Relaxed structures: Pnma Ni2Si(100) on Im-3m W(100)

2 cells of Ni2Si(100) on 5 of W(100), with [010] along [02-1]; the film is strained by +1.0% and −4.5% in the plane and +2.9% along its normal. The learned potential PET-MAD placed the film on the substrate, for up to three pairs of terminations. DFT then relaxed up to 6 Å on each side of the interface, with the rest of the substrate held and the rest of the film rigid, and the same atoms of each slab alone.

The interface (40 Ni, 20 Si and 40 W atoms), relaxed in r2SCAN+rVV10:
100
Lattice="3.1589 6.3177 0 -6.3177 3.1589 0 0 0 38.4" pbc="T T F"
W -1.573 1.579 7.353
W -4.732 4.738 7.353
W -1.573 4.738 7.353
W 1.586 4.738 7.353
W -1.573 7.897 7.353
W -6.315 3.159 8.748
W -3.156 3.159 8.748
W 0.002 3.159 8.748
W -3.156 6.318 8.748
W 0.002 6.318 8.748
W -1.579 1.58 10.399
W -4.738 4.738 10.399
W -1.579 4.738 10.399
W 1.58 4.738 10.399
W -1.579 7.897 10.399
W 0 0 11.942
W -3.159 3.159 11.942
W 0 3.159 11.942
W -3.159 6.318 11.942
W 0 6.318 11.942
W -1.574 1.57 13.526
W -4.731 4.736 13.533
W -1.574 4.736 13.529
W 1.584 4.729 13.533
W -1.576 7.895 13.534
W 0.011 3.148 15.131
W -3.152 3.166 15.116
W -3.152 6.319 15.123
W 0.013 6.304 15.102
W -3.143 9.462 15.095
W -1.571 1.556 16.682
W -1.564 4.746 16.683
W 1.576 4.707 16.702
W -4.729 4.755 16.728
W -1.551 7.884 16.715
W -3.171 9.422 18.14
W 0.065 6.301 18.239
W -2.993 3.202 18.259
W -3.088 6.301 18.254
W -0.223 3.171 18.353
Ni -5.053 4.664 19.486
Ni 1.776 4.738 19.476
Ni -1.821 4.976 19.938
Ni -0.589 7.965 19.975
Ni -1.254 0.735 20.316
Si -1.814 2.807 20.67
Si -2.516 8.978 20.706
Ni 0.227 3.589 20.849
Si -3.885 6.028 20.791
Si 0.048 5.86 20.907
Ni -3.678 3.776 21.338
Ni -1.988 6.855 21.523
Ni 0.411 1.555 22.039
Ni 1.982 4.935 22.02
Ni 0.356 7.674 22.425
Ni -1.351 4.51 22.502
Ni -2.014 8.81 23.026
Ni -3.61 5.677 23.054
Si 0.657 3.508 23.291
Si 2.275 6.691 23.41
Si -3.221 3.493 23.551
Si -1.649 6.662 23.694
Ni -1.219 2.506 24.024
Ni 0.355 5.648 24.005
Ni -5.238 4.51 24.529
Ni -3.693 7.681 24.533
Ni -1.954 4.812 25.003
Ni -0.35 8.013 24.984
Ni 0.344 3.686 25.636
Ni 1.923 6.845 25.636
Si -3.935 5.831 25.882
Si -2.356 8.99 25.882
Si -1.567 2.672 26.251
Si 0.012 5.83 26.251
Ni -3.609 3.688 26.511
Ni -2.03 6.847 26.511
Ni 0.477 1.646 27.052
Ni 2.056 4.805 27.052
Ni -1.41 4.566 27.508
Ni 0.169 7.725 27.508
Ni -3.613 5.668 28.156
Ni -2.033 8.826 28.156
Si 0.661 3.53 28.334
Si 2.241 6.689 28.334
Si -3.306 3.541 28.835
Si -1.726 6.7 28.835
Ni -1.241 2.507 28.883
Ni 0.339 5.666 28.883
Ni -5.369 4.573 29.576
Ni -3.789 7.732 29.576
Ni -1.729 4.726 30.025
Ni -0.15 7.885 30.025
Ni 0.405 3.662 30.614
Ni 1.984 6.821 30.614
Si -3.881 5.801 30.795
Si -2.301 8.96 30.795
Si -1.527 2.652 31.199
Ni -3.557 3.665 31.208
Si 0.053 5.811 31.199
Ni -1.978 6.824 31.208

The strained slab of Pnma Ni2Si(100) alone (40 Ni and 20 Si atoms), relaxed in r2SCAN+rVV10:
60
Lattice="3.1589 6.3177 0 -6.3177 3.1589 0 0 0 25.6" pbc="T T F"
Ni 0.695 1.531 7.041
Ni 2.274 4.689 7.042
Ni -1.852 4.779 7.318
Ni -0.273 7.937 7.318
Si -1.514 2.635 7.792
Si 0.066 5.794 7.796
Si -3.862 5.783 7.903
Si -2.283 8.942 7.903
Ni 0.375 3.664 8.174
Ni 1.955 6.824 8.174
Ni -3.546 3.651 8.624
Ni -1.967 6.81 8.625
Ni 0.58 1.588 9.44
Ni 2.159 4.747 9.441
Ni -1.273 4.489 9.81
Ni 0.306 7.647 9.81
Ni -3.527 5.616 10.277
Ni -1.947 8.774 10.277
Si 0.721 3.491 10.616
Si 2.3 6.65 10.616
Si -3.155 3.455 10.86
Si -1.576 6.614 10.861
Ni -1.152 2.453 11.324
Ni 0.428 5.612 11.324
Ni -5.162 4.46 11.851
Ni -3.583 7.619 11.851
Ni -1.893 4.797 12.293
Ni -0.313 7.956 12.293
Ni 0.407 3.645 12.932
Ni 1.987 6.804 12.932
Si -3.872 5.79 13.179
Si -2.293 8.949 13.179
Si -1.504 2.631 13.548
Si 0.076 5.79 13.548
Ni -3.546 3.647 13.808
Ni -1.966 6.806 13.808
Ni 0.54 1.605 14.348
Ni 2.12 4.764 14.348
Ni -1.347 4.526 14.805
Ni 0.233 7.684 14.805
Ni -3.549 5.627 15.453
Ni -1.97 8.786 15.453
Si 0.725 3.49 15.631
Si 2.304 6.649 15.631
Si -3.242 3.501 16.131
Si -1.663 6.659 16.131
Ni -1.177 2.466 16.18
Ni 0.402 5.625 16.18
Ni -5.305 4.532 16.872
Ni -3.726 7.691 16.872
Ni -1.665 4.686 17.321
Ni -0.086 7.845 17.321
Ni 0.468 3.621 17.91
Ni 2.048 6.78 17.91
Si -3.817 5.76 18.091
Si -2.238 8.919 18.091
Si -1.463 2.612 18.496
Ni -3.493 3.624 18.505
Si 0.116 5.771 18.496
Ni -1.914 6.783 18.505

The interface (40 Ni, 20 Si and 40 W atoms), relaxed in r2SCAN+rVV10:
100
Lattice="3.1589 6.3177 0 -6.3177 3.1589 0 0 0 38.4" pbc="T T F"
W -1.573 1.579 7.197
W -4.732 4.738 7.197
W -1.573 4.738 7.197
W 1.586 4.738 7.197
W -1.573 7.897 7.197
W -6.315 3.159 8.592
W -3.156 3.159 8.592
W 0.002 3.159 8.592
W -3.156 6.318 8.592
W 0.002 6.318 8.592
W -1.579 1.58 10.242
W -4.738 4.738 10.242
W -1.579 4.738 10.242
W 1.58 4.738 10.242
W -1.579 7.897 10.242
W 0 0 11.786
W -3.159 3.159 11.786
W 0 3.159 11.786
W -3.159 6.318 11.786
W 0 6.318 11.786
W -1.594 1.573 13.385
W -4.741 4.738 13.382
W -1.587 4.743 13.371
W 1.566 4.743 13.382
W -1.592 7.906 13.391
W -3.17 3.145 14.937
W -0.01 3.141 14.927
W -3.179 6.334 14.96
W -0.032 6.318 14.954
W 3.144 6.306 14.99
W -4.712 4.699 16.546
W -1.59 4.728 16.491
W 1.519 4.766 16.54
W -1.624 1.551 16.56
W -1.592 7.934 16.597
W 0.041 2.979 17.953
W -3.026 3.245 18.084
W -0.177 6.202 18.104
W -3.273 6.502 18.057
W 3.041 6.279 18.339
Si -4.691 4.595 19.45
Ni -1.207 8.16 19.539
Si -2.046 1.155 19.716
Ni 1.223 4.691 19.671
Si -0.969 4.155 19.77
Ni -2.69 5.343 20.057
Ni -0.237 2.08 20.44
Si -3.069 7.495 20.46
Ni -0.524 6.196 20.901
Ni -2.656 3.111 20.995
Ni -5.818 3.097 21.415
Ni -4.469 6.022 21.529
Ni -1.859 0.99 22.097
Ni -0.375 4.01 22.058
Si 1.548 5.123 22.231
Si -0.85 8.171 22.246
Si -2.361 5.112 22.309
Si 0.052 1.925 22.746
Ni -2.795 7.278 22.911
Ni -4.237 4.047 22.994
Ni -2.064 2.977 23.541
Ni -0.462 6.106 23.45
Ni 2.843 6.358 23.944
Ni 1.329 3.347 23.972
Ni -2.737 5.301 24.577
Ni -1.172 8.419 24.555
Si -0.702 4.275 24.804
Si 0.867 7.412 24.795
Si -4.661 4.275 25.186
Si -3.082 7.434 25.186
Ni -0.382 2.132 25.432
Ni 1.198 5.291 25.432
Ni -2.629 3.236 26.033
Ni -1.049 6.395 26.033
Ni -4.445 6.137 26.473
Ni -2.865 9.296 26.473
Ni -0.388 4.104 27.046
Ni 1.192 7.263 27.046
Si -2.411 5.113 27.372
Si -0.832 8.272 27.372
Si -0.088 1.982 27.73
Si 1.492 5.141 27.73
Ni -4.339 4.106 27.973
Ni -2.76 7.264 27.973
Ni -2.09 2.982 28.53
Ni -0.511 6.141 28.53
Ni 1.382 3.221 28.894
Ni 2.961 6.38 28.894
Ni -2.768 5.297 29.618
Ni -1.188 8.456 29.618
Ni -0.406 2.142 30.182
Ni 1.174 5.301 30.182
Si -4.651 4.265 30.336
Si -0.77 4.299 30.294
Si -3.072 7.424 30.336
Si 0.81 7.457 30.294
Ni -2.65 3.264 30.959
Ni -1.071 6.423 30.959
Ni -4.751 6.289 31.261
Ni -3.172 9.447 31.261

The strained slab of Pnma Ni2Si(100) alone (40 Ni and 20 Si atoms), relaxed in r2SCAN+rVV10:
60
Lattice="3.1589 6.3177 0 -6.3177 3.1589 0 0 0 25.6" pbc="T T F"
Si -0.672 4.191 7.02
Si 0.907 7.35 7.02
Ni -2.755 5.232 7.087
Ni -1.176 8.391 7.087
Si -4.683 4.222 7.46
Si -3.104 7.381 7.461
Ni -0.388 2.075 7.652
Ni 1.191 5.234 7.653
Ni -2.536 3.149 8.209
Ni -0.957 6.308 8.209
Ni -4.553 6.131 8.718
Ni -2.973 9.29 8.718
Ni -0.462 4.086 9.364
Ni 1.118 7.245 9.364
Si -2.51 5.11 9.478
Si -0.931 8.269 9.478
Si -0.116 1.939 9.907
Si 1.464 5.098 9.907
Ni -4.396 4.078 10.164
Ni -2.816 7.237 10.164
Ni -2.181 2.97 10.772
Ni -0.602 6.129 10.772
Ni 1.223 3.245 11.24
Ni 2.802 6.403 11.24
Ni -2.834 5.27 11.792
Ni -1.254 8.429 11.792
Si -0.799 4.253 12.046
Si 0.78 7.412 12.046
Si -4.745 4.257 12.436
Si -3.165 7.416 12.436
Ni -0.465 2.114 12.682
Ni 1.114 5.273 12.682
Ni -2.712 3.219 13.284
Ni -1.133 6.377 13.284
Ni -4.528 6.12 13.723
Ni -2.949 9.279 13.723
Ni -0.471 4.087 14.297
Ni 1.108 7.246 14.297
Si -2.495 5.095 14.622
Si -0.915 8.254 14.622
Si -0.171 1.965 14.981
Si 1.408 5.123 14.981
Ni -4.423 4.088 15.224
Ni -2.843 7.247 15.224
Ni -2.174 2.964 15.781
Ni -0.594 6.123 15.781
Ni 1.299 3.204 16.145
Ni 2.878 6.363 16.145
Ni -2.851 5.279 16.869
Ni -1.272 8.438 16.869
Ni -0.489 2.125 17.432
Ni 1.09 5.284 17.432
Si -0.853 4.281 17.544
Si 0.726 7.44 17.544
Si -4.735 4.248 17.586
Si -3.155 7.407 17.586
Ni -2.733 3.247 18.209
Ni -1.154 6.406 18.209
Ni 1.483 3.112 18.511
Ni 3.063 6.271 18.511

The interface (40 Ni, 20 Si and 40 W atoms), relaxed in r2SCAN+rVV10:
100
Lattice="3.1589 6.3177 0 -6.3177 3.1589 0 0 0 38.4" pbc="T T F"
W -1.573 1.579 7.127
W -4.732 4.738 7.127
W -1.573 4.738 7.127
W 1.586 4.738 7.127
W -1.573 7.897 7.127
W -6.315 3.159 8.522
W -3.156 3.159 8.522
W 0.002 3.159 8.522
W -3.156 6.318 8.522
W 0.002 6.318 8.522
W -1.579 1.58 10.173
W -4.738 4.738 10.173
W -1.579 4.738 10.173
W 1.58 4.738 10.173
W -1.579 7.897 10.173
W 0 0 11.716
W -3.159 3.159 11.716
W 0 3.159 11.716
W -3.159 6.318 11.716
W 0 6.318 11.716
W -1.582 1.58 13.315
W -4.737 4.738 13.312
W -1.582 4.745 13.314
W 1.575 4.739 13.308
W -1.581 7.901 13.306
W -6.31 3.159 14.859
W -3.146 3.161 14.896
W -0.016 3.155 14.91
W -3.166 6.323 14.879
W -0.01 6.321 14.874
W 1.56 4.761 16.438
W -1.573 1.566 16.491
W -4.739 4.735 16.483
W -1.582 4.772 16.504
W -1.563 7.892 16.458
W -2.958 3.164 18.017
W 0.015 6.238 18.025
W -3.385 6.409 17.985
W -3.134 9.455 17.963
W -0.014 3.097 18.224
Ni -1.443 8.006 19.108
Si -1.561 1.286 19.5
Ni -1.963 5.303 19.533
Si -4.007 4.165 20.108
Si 0.047 4.487 20.257
Ni -4.402 6.354 20.251
Ni -6.013 3.261 20.389
Ni -1.962 3.152 20.676
Ni -0.198 6.676 20.709
Si -2.531 7.354 20.899
Ni 0.133 2.175 21.482
Ni 1.749 5.286 21.602
Ni -4.222 2.519 21.946
Ni -2.822 5.376 21.94
Ni -1.996 1.277 22.526
Ni -0.462 4.453 22.488
Si 0.024 0.291 22.809
Si 1.565 3.372 22.797
Si -0.809 6.611 22.962
Si -2.352 3.392 23.062
Ni -2.825 7.58 23.389
Ni -4.405 4.416 23.504
Ni -0.351 2.42 24.006
Ni 1.212 5.568 24.024
Ni -2.077 5.276 24.427
Ni -3.692 2.068 24.45
Ni -5.959 3.231 25.082
Ni -4.38 6.39 25.082
Si -1.675 1.095 25.328
Si -0.096 4.254 25.328
Si -4.044 4.253 25.697
Si -2.465 7.412 25.697
Ni -2.009 3.232 25.943
Ni -0.43 6.391 25.943
Ni 0.228 2.114 26.498
Ni 1.808 5.272 26.498
Ni -4.204 2.356 26.978
Ni -2.624 5.515 26.978
Ni -1.984 1.248 27.566
Ni -0.405 4.406 27.566
Si 0.061 0.225 27.767
Si 1.64 3.384 27.767
Si -2.273 3.368 28.275
Si -0.693 6.527 28.275
Ni -4.328 4.394 28.392
Ni -2.748 7.552 28.392
Ni -0.254 2.356 28.987
Ni 1.326 5.515 28.987
Ni -3.728 2.123 29.506
Ni -2.149 5.282 29.506
Ni -5.886 3.201 29.996
Ni -4.307 6.36 29.996
Si -1.53 1.025 30.636
Si 0.05 4.184 30.636
Ni -1.93 3.199 30.732
Si -3.97 4.219 30.722
Ni -0.351 6.358 30.732
Si -2.391 7.378 30.722
Ni 0.357 2.054 31.365
Ni 1.937 5.213 31.365

The strained slab of Pnma Ni2Si(100) alone (40 Ni and 20 Si atoms), relaxed in r2SCAN+rVV10:
60
Lattice="3.1589 6.3177 0 -6.3177 3.1589 0 0 0 25.6" pbc="T T F"
Ni -3.597 2.073 6.882
Ni -2.018 5.231 6.882
Si -1.636 1.092 7.544
Ni -5.904 3.225 7.548
Si -3.917 4.207 7.515
Si -0.057 4.25 7.544
Ni -4.324 6.385 7.548
Si -2.337 7.365 7.513
Ni -1.951 3.224 8.245
Ni -0.372 6.383 8.245
Ni 0.223 2.136 8.775
Ni 1.802 5.295 8.775
Ni -4.251 2.399 9.287
Ni -2.672 5.558 9.287
Ni -1.983 1.266 9.872
Ni -0.404 4.425 9.872
Si 0.075 0.236 10.034
Si 1.654 3.395 10.034
Si -2.365 3.431 10.438
Si -0.786 6.59 10.438
Ni -4.387 4.441 10.753
Ni -2.808 7.6 10.753
Ni -0.306 2.402 11.307
Ni 1.273 5.561 11.307
Ni -3.691 2.119 11.783
Ni -2.112 5.278 11.783
Ni -5.961 3.251 12.376
Ni -4.382 6.41 12.376
Si -1.678 1.115 12.623
Si -0.098 4.274 12.623
Si -4.047 4.273 12.992
Si -2.467 7.432 12.992
Ni -2.011 3.252 13.237
Ni -0.432 6.411 13.237
Ni 0.226 2.134 13.793
Ni 1.806 5.292 13.793
Ni -4.206 2.377 14.273
Ni -2.627 5.535 14.273
Ni -1.986 1.268 14.86
Ni -0.407 4.427 14.86
Si 0.059 0.245 15.061
Si 1.638 3.404 15.061
Si -2.275 3.388 15.569
Si -0.695 6.547 15.569
Ni -4.33 4.414 15.686
Ni -2.751 7.573 15.686
Ni -0.256 2.376 16.281
Ni 1.323 5.535 16.281
Ni -3.731 2.143 16.8
Ni -2.151 5.302 16.8
Ni -5.888 3.221 17.29
Ni -4.309 6.38 17.29
Si -1.532 1.045 17.93
Si 0.048 4.204 17.93
Ni -1.933 3.219 18.026
Si -3.972 4.239 18.016
Ni -0.353 6.378 18.026
Si -2.393 7.398 18.016
Ni 0.355 2.074 18.659
Ni 1.934 5.233 18.659
